Relaxed crystal structures

Sn(PO4)F (Pnma), relaxed in r2SCAN:
{"group": "Pnma", "cell": {"a": 7.731, "b": 6.4, "c": 7.254}, "sites": [["Sn", "4c", 0.1264, 0.25, 0.248], ["P", "4c", 0.3732, 0.25, 0.6285], ["O", "4c", 0.0399, 0.25, 0.9872], ["O", "4c", 0.2111, 0.25, 0.5077], ["O", "8d", 0.1284, 0.5607, 0.2575], ["F", "4c", 0.3775, 0.25, 0.1536]]}

K2ZnH4 (Pnma), relaxed in r2SCAN:
{"group": "Pnma", "cell": {"a": 7.74, "b": 5.769, "c": 10.156}, "sites": [["K", "4c", 0.0159, 0.25, 0.186], ["K", "4c", 0.3411, 0.25, 0.9064], ["Zn", "4c", 0.2621, 0.25, 0.5813], ["H", "4c", 0.194, 0.25, 0.4276], ["H", "4c", 0.4729, 0.25, 0.5906], ["H", "8d", 0.1842, 0.0181, 0.6534]]}

TlBaVO4 (Pnma), relaxed in r2SCAN:
{"group": "Pnma", "cell": {"a": 7.926, "b": 5.897, "c": 10.452}, "sites": [["Tl", "4c", 0.171, 0.25, 0.0723], ["Ba", "4c", 0.496, 0.25, 0.7961], ["V", "4c", 0.2201, 0.25, 0.4201], ["O", "4c", 0.0049, 0.25, 0.4269], ["O", "4c", 0.2928, 0.25, 0.5751], ["O", "8d", 0.2143, 0.5073, 0.8448]]}

Rb2SeO4 (Pnma), relaxed in r2SCAN:
{"group": "Pnma", "cell": {"a": 7.99, "b": 6.145, "c": 10.8}, "sites": [["Rb", "4c", 0.0107, 0.25, 0.2038], ["Rb", "4c", 0.3304, 0.25, 0.9111], ["Se", "4c", 0.2702, 0.25, 0.5791], ["O", "4c", 0.2001, 0.25, 0.435], ["O", "4c", 0.4759, 0.25, 0.5826], ["O", "8d", 0.1979, 0.0308, 0.6494]]}

SrGaH5 (Pnma), relaxed in r2SCAN:
{"group": "Pnma", "cell": {"a": 8.53, "b": 4.708, "c": 8.775}, "sites": [["Sr", "4c", 0.0065, 0.25, 0.1839], ["Ga", "4c", 0.1647, 0.25, 0.5835], ["H", "4c", 0.023, 0.25, 0.9118], ["H", "4c", 0.2159, 0.25, 0.41], ["H", "4c", 0.479, 0.25, 0.9028], ["H", "8d", 0.2253, 0.5235, 0.6691]]}

Cs2ZnI4 (Pnma), relaxed in r2SCAN:
{"group": "Pnma", "cell": {"a": 10.946, "b": 8.35, "c": 14.661}, "sites": [["Cs", "4c", 0.0239, 0.25, 0.1668], ["Cs", "4c", 0.3716, 0.25, 0.9092], ["Zn", "4c", 0.2647, 0.25, 0.5774], ["I", "4c", 0.0017, 0.25, 0.901], ["I", "4c", 0.1888, 0.25, 0.4076], ["I", "8d", 0.1714, 0.5054, 0.6527]]}

Cs2ZnBr4 (Pnma), relaxed in r2SCAN:
{"group": "Pnma", "cell": {"a": 10.31, "b": 7.75, "c": 13.562}, "sites": [["Cs", "4c", 0.0254, 0.25, 0.1688], ["Cs", "4c", 0.3631, 0.25, 0.9003], ["Zn", "4c", 0.2617, 0.25, 0.5779], ["Br", "4c", 0.1911, 0.25, 0.4082], ["Br", "4c", 0.4934, 0.25, 0.6023], ["Br", "8d", 0.17, -0.0038, 0.6521]]}

Rb2ZnBr4 (Pnma), relaxed in r2SCAN:
{"group": "Pnma", "cell": {"a": 9.749, "b": 7.605, "c": 13.522}, "sites": [["Rb", "4c", 0.0198, 0.25, 0.1737], ["Rb", "4c", 0.3781, 0.25, 0.9239], ["Zn", "4c", 0.2748, 0.25, 0.5751], ["Br", "4c", 0.0195, 0.25, 0.9133], ["Br", "4c", 0.1864, 0.25, 0.4076], ["Br", "8d", 0.1761, 0.5052, 0.6523]]}

Rb2ZnCl4 (Pnma), relaxed in r2SCAN:
{"group": "Pnma", "cell": {"a": 9.296, "b": 7.201, "c": 12.825}, "sites": [["Rb", "4c", 0.0183, 0.25, 0.1777], ["Rb", "4c", 0.3731, 0.25, 0.9212], ["Zn", "4c", 0.275, 0.25, 0.5755], ["Cl", "4c", 0.0162, 0.25, 0.9144], ["Cl", "4c", 0.1859, 0.25, 0.41], ["Cl", "8d", 0.1779, 0.5033, 0.652]]}

CsMgPO4 (Pnma), relaxed in r2SCAN:
{"group": "Pnma", "cell": {"a": 8.836, "b": 5.553, "c": 9.781}, "sites": [["Cs", "4c", 0.0005, 0.25, 0.2045], ["Mg", "4c", 0.1805, 0.25, 0.5816], ["P", "4c", 0.2923, 0.25, 0.918], ["O", "4c", 0.2366, 0.25, 0.7697], ["O", "4c", 0.4652, 0.25, 0.9213], ["O", "8d", 0.2306, 0.0247, 0.9915]]}

KSrVO4 (Pnma), relaxed in r2SCAN:
{"group": "Pnma", "cell": {"a": 7.437, "b": 5.815, "c": 9.974}, "sites": [["K", "4c", 0.1531, 0.25, 0.0782], ["Sr", "4c", -0.0007, 0.25, 0.699], ["V", "4c", 0.2234, 0.25, 0.4168], ["O", "4c", 0.3173, 0.25, 0.5742], ["O", "4c", 0.4977, 0.25, 0.0636], ["O", "8d", 0.213, 0.5076, 0.831]]}

KBaPO4 (Pnma), relaxed in r2SCAN:
{"group": "Pnma", "cell": {"a": 7.713, "b": 5.661, "c": 10.004}, "sites": [["K", "4c", 0.1606, 0.25, 0.0853], ["Ba", "4c", 0.4902, 0.25, 0.8062], ["P", "4c", 0.2362, 0.25, 0.4178], ["O", "4c", 0.0354, 0.25, 0.4152], ["O", "4c", 0.3016, 0.25, 0.5645], ["O", "8d", 0.1966, 0.5261, 0.8467]]}

Sr2SiO4 (Pnma), relaxed in r2SCAN:
{"group": "Pnma", "cell": {"a": 7.075, "b": 5.603, "c": 9.818}, "sites": [["Sr", "4c", 0.0036, 0.25, 0.1964], ["Sr", "4c", 0.3449, 0.25, 0.925], ["Si", "4c", 0.2788, 0.25, 0.5796], ["O", "4c", 0.0072, 0.25, 0.9262], ["O", "4c", 0.1838, 0.25, 0.4263], ["O", "8d", 0.1986, 0.0121, 0.6553]]}
